Relaxed crystal structures

NiCO3 (R-3c), relaxed in r2SCAN+U:
{"group": "R-3c", "cell": {"a": 4.608, "c": 14.694}, "sites": [["Ni", "6b", 0, 0, 0], ["C", "6a", 0, 0, 0.25], ["O", "18e", 0.2787, 0, 0.25]]}

NiSO4·H2O (C2/c), relaxed in r2SCAN+U:
{"group": "C2/c", "cell": {"a": 6.762, "b": 7.694, "c": 7.445, "beta": 117.35}, "sites": [["Ni", "4b", 0, 0.5, 0], ["S", "4e", 0, 0.1607, 0.25], ["O", "8f", 0.1719, 0.052, 0.4057], ["O", "8f", 0.1085, 0.2734, 0.1576], ["O", "4e", 0, 0.6293, 0.25], ["H", "8f", 0.1334, 0.7046, 0.2962]]}

Ni(OH)F (Pmn21), relaxed in PBE+U:
{"group": "Pmn2_1", "cell": {"a": 3.12, "b": 4.566, "c": 5.114}, "sites": [["Ni", "2a", 0, 0.2709, 0], ["O", "2a", 0, 0.4904, 0.3539], ["F", "2a", 0, 0.0027, 0.6547], ["H", "2a", 0, 0.317, 0.4686]]}

NiMnO(PO4) (C2/c), relaxed in r2SCAN+U:
{"group": "C2/c", "cell": {"a": 7.41, "b": 7.767, "c": 6.983, "beta": 120.6}, "sites": [["Mn", "4a", 0, 0, 0], ["Ni", "4c", 0.25, 0.25, 0], ["P", "4e", 0, 0.385, 0.25], ["O", "4e", 0, 0.8938, 0.25], ["O", "8f", 0.0294, 0.2696, 0.0907], ["O", "8f", 0.3088, 0.0064, 0.1335]]}

NiFeO(AsO4) (C2/c), relaxed in r2SCAN+U:
{"group": "C2/c", "cell": {"a": 7.794, "b": 7.776, "c": 7.24, "beta": 121.14}, "sites": [["Fe", "4a", 0, 0, 0], ["Ni", "4c", 0.25, 0.25, 0], ["As", "4e", 0, 0.3818, 0.25], ["O", "4e", 0, 0.8963, 0.25], ["O", "8f", 0.0299, 0.256, 0.08], ["O", "8f", 0.3, 1.0124, 0.1313]]}

Ni2(PO4)F (I41/amd), relaxed in r2SCAN+U:
{"group": "I4_1/amd", "origin": 2, "cell": {"a": 5.281, "c": 12.632}, "sites": [["Ni", "8c", 0, 0, 0], ["P", "4b", 0, 0.25, 0.375], ["F", "4a", 0, 0.75, 0.125], ["O", "16h", 0, 0.4928, 0.3073]]}
